Relaxed structures: Im-3m W(110) on I41/amd ScPO4(110)

8 cells of W(110) on 2 of ScPO4(110), with [1-1-1] along [1-1-1]; the film is strained by +0.3% and −5.0% in the plane and +1.9% along its normal. The learned potential PET-MAD placed the film on the substrate, for up to three pairs of terminations. DFT then relaxed up to 6 Å on each side of the interface, with the rest of the substrate held and the rest of the film rigid, and the same atoms of each slab alone.

The interface (O64P16Sc16W48), relaxed in r2SCAN+rVV10:
144
Lattice="5.4712 0 0 0.6718 9.8337 0 0 0 44.8" pbc="T T F"
O 4.253 1.14 6.772
O 4.302 3.771 6.763
O 1.853 6.057 6.772
O 1.902 8.688 6.763
P 4.271 2.458 7.555
P 1.872 7.375 7.555
Sc 5.805 4.914 7.79
Sc 3.406 9.831 7.79
O 2.993 2.186 8.443
O 0.593 7.103 8.443
O 5.541 2.737 8.454
O 3.142 7.654 8.454
O 1.24 0.353 9.177
O 1.826 4.567 9.184
O 4.311 5.27 9.177
O 4.897 9.484 9.184
P 5.47 0.001 10.015
Sc 1.536 2.459 9.965
P 3.071 4.917 10.015
Sc 4.607 7.376 9.965
O 5.291 1.271 10.848
O 3.254 3.644 10.843
O 2.892 6.188 10.848
O 0.854 8.561 10.843
O 2.549 1.269 11.472
O 0.525 3.646 11.474
O 5.62 6.186 11.472
O 3.596 8.563 11.474
P 2.736 0 12.317
Sc 4.271 2.458 12.317
P 0.336 4.917 12.317
Sc 1.872 7.375 12.317
O 3.962 0.38 13.155
O 4.581 4.537 13.155
O 1.562 5.297 13.155
O 2.181 9.454 13.155
O 0.309 2.078 13.798
O 2.762 2.838 13.798
O 3.381 6.995 13.798
O 5.833 7.755 13.798
Sc 0 0 14.637
P 1.536 2.458 14.637
Sc 3.071 4.917 14.637
P 4.607 7.375 14.637
O 1.732 1.19 15.476
O 1.339 3.727 15.476
O 4.804 6.107 15.476
O 4.411 8.644 15.476
O 4.468 1.19 16.118
O 4.075 3.727 16.118
O 2.068 6.107 16.118
O 1.675 8.644 16.118
Sc 2.736 0 16.957
P 4.271 2.458 16.957
Sc 0.336 4.917 16.957
P 1.872 7.375 16.957
O 3.045 2.078 17.796
O 5.498 2.838 17.796
O 0.645 6.995 17.796
O 3.098 7.755 17.796
O 1.226 0.38 18.438
O 1.845 4.537 18.438
O 4.298 5.297 18.438
O 4.917 9.454 18.438
P 0 0 19.277
Sc 1.536 2.458 19.277
P 3.071 4.917 19.277
Sc 4.607 7.375 19.277
O 5.274 1.274 20.113
O 3.267 3.645 20.116
O 2.876 6.188 20.116
O 0.869 8.56 20.113
O 2.527 1.271 20.765
O 0.537 3.647 20.762
O 5.606 6.187 20.763
O 3.615 8.563 20.765
P 2.735 0 21.613
Sc 4.263 2.453 21.589
P 0.335 4.917 21.606
Sc 1.88 7.381 21.589
O 3.964 0.403 22.441
O 2.178 9.431 22.442
O 4.595 4.521 22.459
O 1.547 5.314 22.459
O 2.726 2.906 23.043
O 3.416 6.928 23.043
O 0.263 2.089 23.093
O 5.879 7.745 23.093
P 1.524 2.45 23.874
Sc 3.071 4.917 23.913
P 4.617 7.386 23.874
Sc 5.471 0.001 23.999
O 1.818 1.148 24.626
O 4.322 8.688 24.626
O 1.323 3.671 24.832
O 4.818 6.165 24.833
W 5.353 3.628 26.712
W 2.679 3.7 26.725
W 3.459 6.138 26.725
W 0.785 6.21 26.712
W 1.78 1.159 26.756
W 4.358 8.679 26.756
W 4.528 1.265 26.881
W 1.61 8.572 26.881
W 0.845 2.47 29.014
W 3.565 2.467 29.028
W 1.699 4.918 28.976
W 4.438 4.92 28.976
W 2.572 7.371 29.028
W 5.292 7.368 29.014
W 2.733 0.002 29.063
W 5.468 0.002 29.056
W 1.79 1.232 31.314
W 4.525 1.237 31.313
W 2.639 3.694 31.299
W 5.378 3.69 31.292
W 0.758 6.148 31.292
W 3.498 6.144 31.299
W 1.612 8.602 31.313
W 4.347 8.606 31.314
W 2.733 0.002 33.579
W 5.468 0.002 33.579
W 0.849 2.461 33.579
W 3.584 2.461 33.579
W 1.701 4.919 33.579
W 4.436 4.919 33.579
W 2.553 7.378 33.579
W 5.288 7.378 33.579
W 1.793 1.23 35.845
W 4.529 1.23 35.845
W 2.645 3.688 35.845
W 5.381 3.688 35.845
W 0.761 6.147 35.845
W 3.497 6.147 35.845
W 1.613 8.605 35.845
W 4.349 8.605 35.845
W 0.001 -0.001 38.042
W 2.737 -0.001 38.042
W 0.853 2.458 38.042
W 3.589 2.458 38.042
W 1.705 4.916 38.042
W 4.441 4.916 38.042
W 2.557 7.374 38.042
W 5.293 7.374 38.042

The strained slab of Im-3m W(110) alone (W48), relaxed in r2SCAN+rVV10:
48
Lattice="5.4712 0 0 0.6718 9.8337 0 0 0 25.6" pbc="T T F"
W 1.78 1.239 7.147
W 4.516 1.239 7.147
W 2.632 3.698 7.147
W 5.368 3.698 7.147
W 0.749 6.156 7.147
W 3.484 6.156 7.147
W 1.6 8.614 7.147
W 4.336 8.615 7.147
W 2.722 0.01 9.373
W 5.458 0.01 9.373
W 0.838 2.469 9.373
W 3.574 2.469 9.373
W 1.69 4.927 9.373
W 4.426 4.927 9.373
W 2.542 7.386 9.373
W 5.277 7.386 9.373
W 1.78 1.24 11.664
W 4.516 1.24 11.664
W 2.632 3.698 11.664
W 5.367 3.698 11.664
W 0.748 6.156 11.664
W 3.484 6.156 11.664
W 1.6 8.615 11.664
W 4.335 8.615 11.664
W 2.722 0.01 13.939
W 5.457 0.01 13.939
W 0.838 2.469 13.939
W 3.573 2.469 13.939
W 1.69 4.927 13.939
W 4.425 4.927 13.939
W 2.542 7.385 13.939
W 5.277 7.385 13.939
W 1.782 1.238 16.205
W 4.518 1.238 16.205
W 2.634 3.696 16.205
W 5.37 3.696 16.205
W 0.75 6.155 16.205
W 3.486 6.155 16.205
W 1.602 8.613 16.205
W 4.338 8.613 16.205
W 2.726 0.007 18.402
W 5.462 0.007 18.402
W 0.842 2.466 18.402
W 3.578 2.466 18.402
W 1.694 4.924 18.402
W 4.43 4.924 18.402
W 2.546 7.382 18.402
W 5.282 7.382 18.402
